Relaxed structures: Fm-3m Rb2Te(111) on Pnma SrGd2O4(100)

4 cells of Rb2Te(111) on 3 of SrGd2O4(100), with [1-21] along [010]; the film is strained by −0.2% and −0.4% in the plane and +0.3% along its normal. The learned potential PET-MAD placed the film on the substrate, for up to three pairs of terminations. DFT then relaxed up to 6 Å on each side of the interface, with the rest of the substrate held and the rest of the film rigid, and the same atoms of each slab alone.

The interface (48 Gd, 96 O, 32 Rb, 24 Sr and 16 Te atoms), relaxed in r2SCAN+rVV10:
216
Lattice="10.3514 0 0 0 11.9805 0 0 0 51.84" pbc="T T F"
Sr 0.866 7.939 6.641
Sr 4.317 7.939 6.641
Sr 7.767 7.939 6.641
O 2.589 9.642 6.876
O 6.04 9.642 6.876
O 9.49 9.642 6.876
O 2.587 6.229 7.555
O 6.037 6.229 7.555
O 9.488 6.229 7.555
Gd 0.861 10.694 8.086
Gd 4.311 10.694 8.086
Gd 7.762 10.694 8.086
O 0.863 0.871 8.265
O 4.314 0.871 8.265
O 7.764 0.871 8.265
Gd 0.864 4.712 8.286
Gd 4.314 4.712 8.286
Gd 7.765 4.712 8.286
O 2.589 3.558 8.876
O 6.039 3.558 8.876
O 9.49 3.558 8.876
O 0.863 8.555 9.068
O 4.314 8.555 9.068
O 7.764 8.555 9.068
Gd 2.588 1.353 9.528
Gd 6.039 1.353 9.528
Gd 9.489 1.353 9.528
O 2.588 11.008 9.631
O 6.039 11.008 9.631
O 9.489 11.008 9.631
Gd 2.589 7.381 9.693
Gd 6.039 7.381 9.693
Gd 9.49 7.381 9.693
O 0.861 5.789 10.151
O 4.311 5.789 10.151
O 7.761 5.789 10.151
O 0.863 2.147 11.044
O 4.314 2.147 11.044
O 7.764 2.147 11.044
Sr 2.587 4.106 11.431
Sr 6.038 4.106 11.431
Sr 9.488 4.106 11.431
Sr 0.864 10.271 11.383
Sr 4.314 10.271 11.383
Sr 7.765 10.271 11.383
O 2.587 8.071 11.774
O 6.038 8.071 11.774
O 9.488 8.071 11.774
O 2.588 11.764 12.583
O 6.038 11.764 12.583
O 9.489 11.764 12.583
Gd 0.863 1.348 13.146
Gd 4.313 1.348 13.146
Gd 7.763 1.348 13.146
Gd 0.863 7.316 13.061
Gd 4.313 7.316 13.061
Gd 7.763 7.316 13.061
O 0.863 5.039 13.165
O 4.313 5.039 13.165
O 7.763 5.039 13.165
O 2.588 2.597 13.786
O 6.038 2.597 13.786
O 9.489 2.597 13.786
O 0.863 9.384 14.001
O 4.313 9.384 14.001
O 7.763 9.384 14.001
O 2.588 6.941 14.622
O 6.038 6.941 14.622
O 9.489 6.941 14.622
Gd 2.588 10.633 14.641
Gd 6.038 10.633 14.641
Gd 9.489 10.633 14.641
Gd 2.588 4.664 14.726
Gd 6.038 4.664 14.726
Gd 9.489 4.664 14.726
O 0.863 0.216 15.205
O 4.313 0.216 15.205
O 7.763 0.216 15.205
O 0.863 3.839 16.048
O 4.313 3.839 16.048
O 7.763 3.839 16.048
Sr 2.588 1.79 16.407
Sr 6.038 1.79 16.407
Sr 9.489 1.79 16.407
Sr 0.863 7.78 16.407
Sr 4.313 7.78 16.407
Sr 7.763 7.78 16.407
O 2.588 9.829 16.767
O 6.038 9.829 16.767
O 9.489 9.829 16.767
O 2.588 6.207 17.61
O 6.038 6.207 17.61
O 9.489 6.207 17.61
Gd 0.863 10.654 18.088
Gd 4.313 10.654 18.088
Gd 7.763 10.654 18.088
O 0.863 0.951 18.193
O 4.313 0.951 18.193
O 7.763 0.951 18.193
Gd 0.863 4.642 18.173
Gd 4.313 4.642 18.173
Gd 7.763 4.642 18.173
O 2.588 3.394 18.813
O 6.038 3.394 18.813
O 9.489 3.394 18.813
O 0.863 8.587 19.028
O 4.313 8.587 19.028
O 7.763 8.587 19.028
O 2.588 11.03 19.649
O 6.038 11.03 19.649
O 9.489 11.03 19.649
Gd 2.588 7.338 19.668
Gd 6.038 7.338 19.668
Gd 9.489 7.338 19.668
Gd 2.588 1.326 19.753
Gd 6.038 1.326 19.753
Gd 9.489 1.326 19.753
O 0.863 5.774 20.232
O 4.313 5.774 20.232
O 7.763 5.774 20.232
O 0.856 2.148 21.043
O 4.322 2.128 21.066
O 7.758 2.097 21.096
Sr 2.586 4.257 21.412
Sr 6.041 4.252 21.434
Sr 9.479 4.256 21.43
Sr 0.853 10.094 21.397
Sr 4.326 10.109 21.416
Sr 7.754 10.126 21.448
O 2.588 8.175 21.819
O 6.03 8.168 21.811
O 9.492 8.169 21.814
O 2.592 11.736 22.622
O 9.475 11.718 22.713
O 6.034 11.708 22.78
Gd 0.841 1.387 23.13
Gd 4.335 1.375 23.161
Gd 7.746 1.358 23.202
O 0.842 5.013 23.166
O 4.328 5.021 23.17
O 7.755 5.027 23.189
Gd 0.851 7.332 23.311
Gd 4.32 7.331 23.285
Gd 7.76 7.342 23.279
O 2.583 2.541 23.763
O 6.038 2.58 23.813
O 9.477 2.564 23.799
O 7.754 9.524 24.05
O 0.862 9.492 24.08
O 4.306 9.486 24.105
Gd 2.58 10.742 24.533
O 2.593 6.844 24.64
Gd 9.492 10.703 24.649
Gd 2.579 4.614 24.724
O 6.054 6.889 24.684
O 9.458 6.875 24.672
Gd 6.024 4.687 24.762
Gd 9.503 4.659 24.761
Gd 6.029 10.669 24.75
O 0.871 0.265 25.208
O 4.283 0.27 25.304
O 7.768 0.268 25.426
O 0.903 3.681 26.015
O 4.237 3.727 26.003
O 7.777 3.8 26.026
Sr 2.548 1.759 26.275
Sr 9.526 1.941 26.315
Sr 5.986 2.041 26.352
Rb 2.999 8.049 26.97
Rb 7.951 6.942 27.153
Rb 2.429 4.074 28.479
Rb 7.604 0.107 28.919
Te 5.827 9.241 29
Te 0.648 0.877 29.148
Te 0.69 6.782 29.446
Te 5.661 2.916 29.532
Rb 9.093 3.839 30.393
Rb 9.403 9.517 30.522
Rb 3.821 11.959 30.491
Rb 4.285 6.422 30.566
Rb 0.63 0.468 32.969
Rb 5.806 3.463 32.969
Rb 0.63 6.458 32.969
Rb 5.806 9.453 32.969
Te 4.081 0.468 34.199
Te 9.257 3.463 34.199
Te 4.081 6.458 34.199
Te 9.257 9.453 34.199
Rb 7.531 0.468 35.428
Rb 2.356 3.463 35.428
Rb 7.531 6.458 35.428
Rb 2.356 9.453 35.428
Rb 4.081 0.468 37.887
Rb 9.257 3.463 37.887
Rb 4.081 6.458 37.887
Rb 9.257 9.453 37.887
Te 7.531 0.468 39.116
Te 2.356 3.463 39.116
Te 7.531 6.458 39.116
Te 2.356 9.453 39.116
Rb 0.63 0.468 40.346
Rb 5.806 3.463 40.346
Rb 0.63 6.458 40.346
Rb 5.806 9.453 40.346
Rb 7.536 0.474 42.782
Rb 2.36 3.469 42.782
Rb 7.536 6.464 42.782
Rb 2.36 9.459 42.782
Te 0.63 0.472 44.054
Te 5.806 3.467 44.054
Te 0.63 6.462 44.054
Te 5.806 9.458 44.054
Rb 4.08 0.473 45.246
Rb 9.256 3.468 45.246
Rb 4.08 6.463 45.246
Rb 9.256 9.458 45.246

The strained slab of Fm-3m Rb2Te(111) alone (32 Rb and 16 Te atoms), relaxed in r2SCAN+rVV10:
48
Lattice="10.3514 0 0 0 11.9805 0 0 0 30.24" pbc="T T F"
Rb 7.527 0.439 6.529
Rb 2.351 3.434 6.529
Rb 7.527 6.429 6.529
Rb 2.351 9.424 6.529
Te 0.624 0.441 7.729
Te 5.799 3.436 7.729
Te 0.624 6.432 7.729
Te 5.799 9.427 7.729
Rb 4.08 0.44 8.999
Rb 9.256 3.435 8.999
Rb 4.08 6.43 8.999
Rb 9.256 9.425 8.999
Rb 0.63 0.438 11.434
Rb 5.806 3.433 11.434
Rb 0.63 6.428 11.434
Rb 5.806 9.423 11.434
Te 4.081 0.438 12.664
Te 9.257 3.433 12.664
Te 4.081 6.428 12.664
Te 9.257 9.423 12.664
Rb 7.531 0.438 13.893
Rb 2.356 3.433 13.893
Rb 7.531 6.428 13.893
Rb 2.356 9.423 13.893
Rb 4.081 0.438 16.352
Rb 9.257 3.433 16.352
Rb 4.081 6.428 16.352
Rb 9.257 9.423 16.352
Te 7.531 0.438 17.581
Te 2.356 3.433 17.581
Te 7.531 6.428 17.581
Te 2.356 9.423 17.581
Rb 0.63 0.438 18.81
Rb 5.806 3.433 18.81
Rb 0.63 6.428 18.81
Rb 5.806 9.423 18.81
Rb 7.536 0.444 21.247
Rb 2.36 3.439 21.247
Rb 7.536 6.434 21.247
Rb 2.36 9.429 21.247
Te 0.63 0.442 22.519
Te 5.806 3.437 22.519
Te 0.63 6.432 22.519
Te 5.806 9.428 22.519
Rb 4.08 0.443 23.711
Rb 9.256 3.438 23.711
Rb 4.08 6.433 23.711
Rb 9.256 9.428 23.711
